Relaxed structures from a DFT study of Cl on S's site beside a vacancy of S in the same plane in free-standing monolayer 2H-MoS2

They can include metastable forms and reference structures, such as a clean host or a free molecule. Learned potentials proposed many of the starting structures, and made any amorphous part.

A slab (ClMo36S70, charge +1), relaxed in rev-vdW-DF2:
107
Lattice="19.0201 0 0 -9.5101 16.4719 0 0 0 19" pbc="T T F"
S 12.681 1.837 7.939
S 15.884 1.846 7.917
S -1.599 4.569 7.855
S 1.584 4.58 7.921
S 14.269 4.603 7.904
S -3.191 7.302 7.902
S 0.015 7.293 7.903
S -1.587 10.063 7.937
S -0.024 1.827 7.969
S 3.16 1.849 7.958
S 6.335 1.84 7.961
S 9.508 1.838 7.954
S 4.753 4.586 7.965
S 7.923 4.585 7.967
S 11.094 4.588 7.954
S 3.176 7.32 7.959
S 6.342 7.325 7.973
S 9.507 7.326 7.971
S 12.671 7.326 7.954
S -4.765 10.062 7.954
S 1.591 10.059 7.953
S 4.759 10.066 7.971
S 7.925 10.067 7.979
S 11.089 10.067 7.973
S -6.351 12.811 7.972
S -3.179 12.813 7.956
S 0.002 12.812 7.953
S 3.179 12.812 7.965
S 6.346 12.812 7.977
S 9.508 12.81 7.983
S -7.95 15.555 7.975
S -4.769 15.563 7.964
S -1.589 15.562 7.956
S 1.591 15.56 7.954
S 4.773 15.564 7.961
S 7.941 15.552 7.975
Mo -3.131 5.465 9.439
Mo -0.056 5.452 9.437
Mo 3.151 0.014 9.529
Mo 6.334 0.007 9.525
Mo 9.512 0.006 9.52
Mo 12.692 0.013 9.517
Mo 15.872 0.028 9.522
Mo -1.605 2.83 9.457
Mo 1.57 2.768 9.511
Mo 4.749 2.756 9.532
Mo 7.925 2.752 9.528
Mo 11.103 2.755 9.516
Mo 14.291 2.77 9.481
Mo 3.153 5.494 9.526
Mo 6.336 5.494 9.539
Mo 9.515 5.494 9.534
Mo 12.695 5.495 9.514
Mo -1.587 8.195 9.471
Mo 1.574 8.215 9.512
Mo 4.751 8.235 9.537
Mo 7.925 8.236 9.545
Mo 11.097 8.235 9.537
Mo 14.271 8.22 9.512
Mo -3.172 10.97 9.514
Mo -0.002 10.97 9.512
Mo 3.167 10.977 9.532
Mo 6.339 10.981 9.546
Mo 9.51 10.98 9.55
Mo 12.681 10.975 9.537
Mo -4.761 13.728 9.531
Mo -1.587 13.726 9.52
Mo 1.587 13.729 9.524
Mo 4.761 13.736 9.537
Mo 9.501 16.47 9.545
Mo 7.925 13.727 9.552
Mo 11.091 13.728 9.551
S 14.345 4.581 11.046
S -3.127 7.247 11.039
S -0.052 7.24 11.039
S 6.34 1.835 11.095
S 9.52 1.836 11.088
Cl -0.046 1.917 11.145
S 3.156 1.853 11.087
S 12.707 1.855 11.068
S 15.877 1.925 11.053
S 1.498 4.59 11.052
S 4.739 4.583 11.102
S 7.928 4.576 11.102
S 11.116 4.577 11.09
S 3.153 7.32 11.095
S 6.335 7.321 11.11
S 9.515 7.318 11.109
S 12.695 7.314 11.092
S -4.741 10.046 11.09
S -1.586 10.024 11.061
S 1.569 10.046 11.086
S 4.746 10.065 11.108
S 7.923 10.064 11.117
S 11.102 10.06 11.111
S -6.333 12.806 11.107
S -3.167 12.802 11.087
S -0.003 12.802 11.084
S 3.166 12.815 11.097
S 6.332 12.813 11.114
S 9.51 12.808 11.121
S -7.927 15.565 11.11
S -4.764 15.566 11.093
S -1.585 15.558 11.087
S 1.593 15.567 11.085
S 4.767 15.586 11.092
S 7.914 15.564 11.109

A slab (ClMo36S70, net moment 1 μB), relaxed in rev-vdW-DF2:
107
Lattice="19.0201 0 0 -9.5101 16.4719 0 0 0 19" pbc="T T F"
S 12.664 1.828 7.945
S 15.857 1.831 7.914
S -1.586 4.564 7.853
S 1.622 4.572 7.899
S 14.268 4.595 7.919
S -3.183 7.29 7.925
S 0.014 7.326 7.886
S -1.592 10.065 7.949
S -0.029 1.847 7.987
S 3.161 1.845 7.965
S 6.336 1.835 7.972
S 9.501 1.833 7.966
S 4.768 4.581 7.966
S 7.93 4.582 7.979
S 11.097 4.585 7.968
S 3.185 7.327 7.953
S 6.351 7.326 7.98
S 9.515 7.325 7.987
S 12.679 7.322 7.975
S -4.761 10.057 7.975
S 1.591 10.072 7.954
S 4.764 10.073 7.978
S 7.932 10.07 7.994
S 11.096 10.066 7.994
S -6.351 12.811 7.994
S -3.182 12.812 7.975
S -0.004 12.814 7.965
S 3.175 12.815 7.975
S 6.348 12.816 7.989
S 9.511 12.813 8.001
S -7.952 15.562 7.991
S -4.772 15.561 7.982
S -1.595 15.559 7.971
S 1.581 15.556 7.965
S 4.764 15.559 7.971
S 7.938 15.558 7.989
Mo -0.005 5.471 9.39
Mo 3.149 0.017 9.545
Mo 6.332 0.006 9.542
Mo 9.506 0.002 9.533
Mo 12.68 0.007 9.526
Mo 15.859 0.025 9.532
Mo 7.923 2.748 9.54
Mo 11.094 2.748 9.527
Mo 1.58 2.793 9.503
Mo 4.752 2.754 9.538
Mo 14.27 2.753 9.489
Mo 17.34 2.823 9.462
Mo -3.123 5.424 9.457
Mo 3.165 5.497 9.515
Mo 6.341 5.494 9.546
Mo 9.518 5.49 9.548
Mo 12.699 5.487 9.529
Mo -4.742 8.213 9.529
Mo -1.582 8.199 9.48
Mo 1.578 8.225 9.502
Mo 4.756 8.238 9.538
Mo -3.17 10.971 9.532
Mo -0.002 10.972 9.521
Mo 3.167 10.98 9.538
Mo -1.59 13.725 9.536
Mo 1.582 13.727 9.535
Mo 4.757 13.735 9.547
Mo 19.007 0.009 9.552
Mo 7.929 8.237 9.557
Mo 11.104 8.232 9.556
Mo -6.335 10.974 9.557
Mo 6.342 10.985 9.556
Mo 9.514 10.982 9.567
Mo -7.929 13.734 9.569
Mo -4.761 13.729 9.551
Mo 7.924 13.733 9.565
S -3.113 7.225 11.049
S -0.036 7.231 11.029
S 6.335 1.836 11.108
S 9.514 1.832 11.101
S 12.691 1.845 11.078
Cl -0.08 1.937 11.147
S 3.146 1.864 11.091
S 15.842 1.917 11.082
S 1.507 4.61 11.052
S 4.739 4.585 11.103
S 7.928 4.575 11.112
S 11.118 4.57 11.103
S 14.346 4.557 11.067
S 3.152 7.321 11.086
S 6.334 7.321 11.115
S 9.518 7.315 11.122
S 12.705 7.305 11.109
S -4.734 10.039 11.108
S -1.581 10.022 11.073
S 1.57 10.043 11.089
S 4.745 10.064 11.112
S 7.923 10.065 11.128
S 11.105 10.059 11.129
S -6.334 12.808 11.125
S -3.167 12.801 11.106
S -0.004 12.8 11.096
S 3.163 12.813 11.106
S 6.331 12.816 11.124
S 9.508 12.813 11.136
S -7.935 15.578 11.124
S -4.767 15.57 11.111
S -1.588 15.557 11.103
S 1.586 15.562 11.098
S 4.759 15.583 11.102
S 7.911 15.575 11.118

A slab (ClMo36S70, charge -1, net moment 2 μB), relaxed in rev-vdW-DF2:
107
Lattice="19.0201 0 0 -9.5101 16.4719 0 0 0 19" pbc="T T F"
S -1.599 4.556 7.84
S 0 1.823 7.941
S 3.172 1.84 7.937
S 9.505 1.832 7.948
S 12.671 1.829 7.929
S 15.858 1.838 7.901
S 1.62 4.571 7.875
S 4.763 4.579 7.948
S 11.091 4.58 7.944
S 14.248 4.579 7.886
S -3.185 7.334 7.876
S 0.003 7.314 7.878
S 3.175 7.32 7.941
S 12.675 7.326 7.943
S -4.762 10.072 7.944
S -1.588 10.076 7.924
S 1.586 10.066 7.939
S 0 12.818 7.947
S 1.584 15.558 7.949
S 6.343 1.832 7.95
S 7.927 4.58 7.96
S 6.343 7.322 7.964
S 9.509 7.323 7.965
S 4.757 10.069 7.964
S 7.926 10.068 7.974
S 11.093 10.069 7.968
S -6.347 12.815 7.968
S -3.176 12.819 7.95
S 3.174 12.814 7.96
S 6.345 12.815 7.971
S 9.511 12.813 7.977
S -7.942 15.555 7.965
S -4.763 15.561 7.957
S -1.588 15.56 7.951
S 4.765 15.562 7.952
S 7.94 15.558 7.966
Mo -1.603 2.789 9.429
Mo -0.007 5.435 9.381
Mo -3.15 5.49 9.393
Mo 0.002 0.002 9.527
Mo 3.158 0.01 9.519
Mo 6.338 0.005 9.52
Mo 9.509 0.003 9.517
Mo 12.682 0.009 9.51
Mo 15.864 0.024 9.507
Mo 4.758 2.748 9.514
Mo 7.925 2.746 9.522
Mo 11.096 2.747 9.508
Mo 1.581 2.788 9.466
Mo 14.27 2.761 9.471
Mo 3.159 5.486 9.499
Mo 6.338 5.49 9.527
Mo 9.516 5.489 9.526
Mo 12.694 5.489 9.495
Mo -4.742 8.228 9.493
Mo -1.593 8.214 9.457
Mo 1.569 8.219 9.486
Mo 4.749 8.233 9.523
Mo 7.925 8.234 9.536
Mo 11.101 8.234 9.526
Mo -6.335 10.979 9.529
Mo -3.169 10.98 9.506
Mo -0.004 10.978 9.503
Mo 3.162 10.978 9.522
Mo 6.338 10.983 9.537
Mo 9.512 10.981 9.542
Mo -7.925 13.731 9.543
Mo -4.756 13.731 9.526
Mo -1.587 13.729 9.516
Mo 1.583 13.73 9.519
Mo 4.756 13.736 9.529
Mo 7.927 13.732 9.542
S 15.876 1.923 11.043
S 1.502 4.588 11.048
S 14.355 4.585 11.028
S -3.122 7.246 11.028
S -0.053 7.216 11.004
S 6.338 1.833 11.088
S 9.517 1.833 11.084
S 12.699 1.849 11.06
S 3.147 1.861 11.058
S 4.736 4.576 11.083
S 7.928 4.573 11.092
S 11.121 4.573 11.079
S 3.141 7.312 11.069
S 6.33 7.317 11.097
S 9.519 7.316 11.097
S 12.707 7.309 11.072
S -4.735 10.046 11.079
S -1.584 10.03 11.05
S 1.563 10.039 11.072
S 4.742 10.061 11.094
S 7.923 10.064 11.106
S 11.106 10.059 11.101
S -6.33 12.808 11.099
S -3.166 12.805 11.084
S -0.003 12.803 11.079
S 3.164 12.813 11.089
S 6.333 12.817 11.102
S 9.511 12.813 11.111
S -7.925 15.571 11.1
S -4.762 15.569 11.087
S -1.585 15.558 11.084
S 1.589 15.564 11.082
S 4.764 15.587 11.082
S 7.917 15.576 11.091
Cl -0.052 1.907 11.16

A slab (ClMo36S70, charge -2, net moment 1 μB), relaxed in rev-vdW-DF2:
107
Lattice="19.0201 0 0 -9.5101 16.4719 0 0 0 19" pbc="T T F"
S 1.662 4.619 7.725
S 3.169 1.828 7.846
S -1.59 4.53 7.799
S 14.255 4.572 7.842
S -3.182 7.319 7.832
S -0.001 7.323 7.804
S -0.03 1.825 7.901
S 6.35 1.825 7.876
S 9.509 1.827 7.892
S 12.677 1.824 7.884
S 15.884 1.84 7.891
S 4.779 4.583 7.864
S 7.936 4.578 7.897
S 11.098 4.577 7.894
S 3.186 7.34 7.864
S 6.35 7.33 7.9
S 9.514 7.325 7.913
S 12.679 7.324 7.897
S -4.761 10.069 7.899
S -1.59 10.074 7.872
S 1.587 10.077 7.876
S 4.761 10.079 7.908
S 7.93 10.074 7.926
S 11.094 10.072 7.923
S -6.351 12.818 7.926
S -3.178 12.818 7.902
S -0.001 12.819 7.895
S 3.176 12.82 7.91
S 6.347 12.824 7.929
S 9.509 12.819 7.937
S -7.959 15.563 7.93
S -4.77 15.557 7.902
S -1.588 15.556 7.896
S 1.587 15.557 7.9
S 4.769 15.566 7.914
S 7.939 15.57 7.941
Mo 1.553 2.879 9.297
Mo 0.059 5.405 9.274
Mo 4.758 2.749 9.419
Mo -1.588 2.8 9.439
Mo 14.269 2.758 9.432
Mo -3.149 5.467 9.351
Mo 3.167 5.494 9.408
Mo 12.698 5.485 9.448
Mo -4.739 8.223 9.446
Mo -1.593 8.208 9.399
Mo 1.573 8.222 9.411
Mo -0.003 10.978 9.447
Mo 3.15 0.008 9.461
Mo 6.335 0.006 9.458
Mo 9.507 0.001 9.463
Mo 12.679 0.006 9.467
Mo 15.858 0.02 9.483
Mo 19.012 0.008 9.511
Mo 7.923 2.742 9.458
Mo 11.095 2.742 9.456
Mo 6.342 5.491 9.455
Mo 9.519 5.487 9.47
Mo 4.752 8.237 9.458
Mo 7.926 8.235 9.481
Mo 11.103 8.233 9.478
Mo -6.333 10.979 9.484
Mo -3.166 10.979 9.458
Mo 3.161 10.98 9.467
Mo 6.338 10.986 9.488
Mo 9.513 10.983 9.498
Mo -7.929 13.734 9.504
Mo -4.754 13.734 9.478
Mo -1.588 13.727 9.464
Mo 1.581 13.729 9.469
Mo 4.753 13.737 9.487
Mo 7.925 13.734 9.505
S 3.087 1.909 10.932
S -0.033 7.183 10.91
S 6.319 1.839 11.017
S 9.508 1.832 11.027
S 12.692 1.846 11.015
S 15.862 1.923 11.017
S 1.507 4.577 10.987
S 4.73 4.57 10.994
S 7.922 4.57 11.027
S 11.119 4.569 11.027
S 14.355 4.578 10.989
S -3.115 7.236 10.975
S 3.139 7.306 10.993
S 6.327 7.312 11.033
S 9.517 7.312 11.043
S 12.709 7.306 11.023
S -4.731 10.044 11.032
S -1.578 10.022 10.996
S 1.562 10.03 11.01
S 4.739 10.058 11.037
S -3.164 12.805 11.036
S -0.005 12.8 11.027
S 3.158 12.808 11.04
S -4.765 15.581 11.031
S -1.592 15.561 11.027
S 1.581 15.562 11.034
S 4.753 15.582 11.047
S 7.921 10.061 11.055
S 11.108 10.058 11.053
S -6.327 12.811 11.053
S 6.329 12.815 11.059
S 9.511 12.813 11.072
S -7.917 15.576 11.059
S 7.909 15.567 11.067
Cl -0.146 1.824 11.275
